Relaxed structures: P4/mmm MnGa(001) on Fm-3m HoAs(100)

2 cells of MnGa(001) on 1 of HoAs(100), with [1-10] along [011]; the film is strained by +4.2% and +4.2% in the plane and −4.6% along its normal. The learned potential PET-MAD placed the film on the substrate, for up to three pairs of terminations. DFT then relaxed up to 6 Å on each side of the interface, with the rest of the substrate held and the rest of the film rigid, and the same atoms of each slab alone.

The interface (4 As, 8 Ga, 4 Ho and 8 Mn atoms), relaxed in r2SCAN+rVV10:
24
Lattice="4.0753 0 0 0 4.0753 0 0 0 38.4" pbc="T T F"
As 4.074 0.005 7.605
Ho 2.035 2.044 7.748
Ho 4.075 0.004 10.551
As 2.035 2.042 10.58
As 4.074 0.004 13.429
Ho 2.036 2.042 13.437
Ho 4.075 0.004 16.187
As 2.037 2.042 16.668
Mn 2.037 0.004 18.627
Mn 0 2.042 18.627
Ga 0 0.004 20.308
Ga 2.038 2.042 20.354
Mn 2.038 0.004 22.078
Mn 0 2.042 22.078
Ga 0 0.004 23.825
Ga 2.038 2.042 23.825
Mn 2.038 0.004 25.562
Mn 0 2.042 25.562
Ga 0 0.004 27.299
Ga 2.038 2.042 27.299
Mn 2.038 0.004 29.036
Mn 0 2.042 29.036
Ga 0 0.004 30.773
Ga 2.038 2.042 30.773

The strained slab of P4/mmm MnGa(001) alone (8 Ga and 8 Mn atoms), relaxed in r2SCAN+rVV10:
16
Lattice="4.0753 0 0 0 4.0753 0 0 0 25.6" pbc="T T F"
Mn 2.041 0.004 6.754
Mn 0.004 2.042 6.754
Ga 0.004 0.004 8.458
Ga 2.041 2.042 8.458
Mn 2.041 0.004 10.189
Mn 0.004 2.042 10.189
Ga 0.004 0.004 11.931
Ga 2.041 2.042 11.931
Mn 2.041 0.004 13.669
Mn 0.004 2.042 13.669
Ga 0.004 0.004 15.405
Ga 2.041 2.042 15.405
Mn 2.041 0.004 17.142
Mn 0.004 2.042 17.142
Ga 0.004 0.004 18.879
Ga 2.041 2.042 18.879
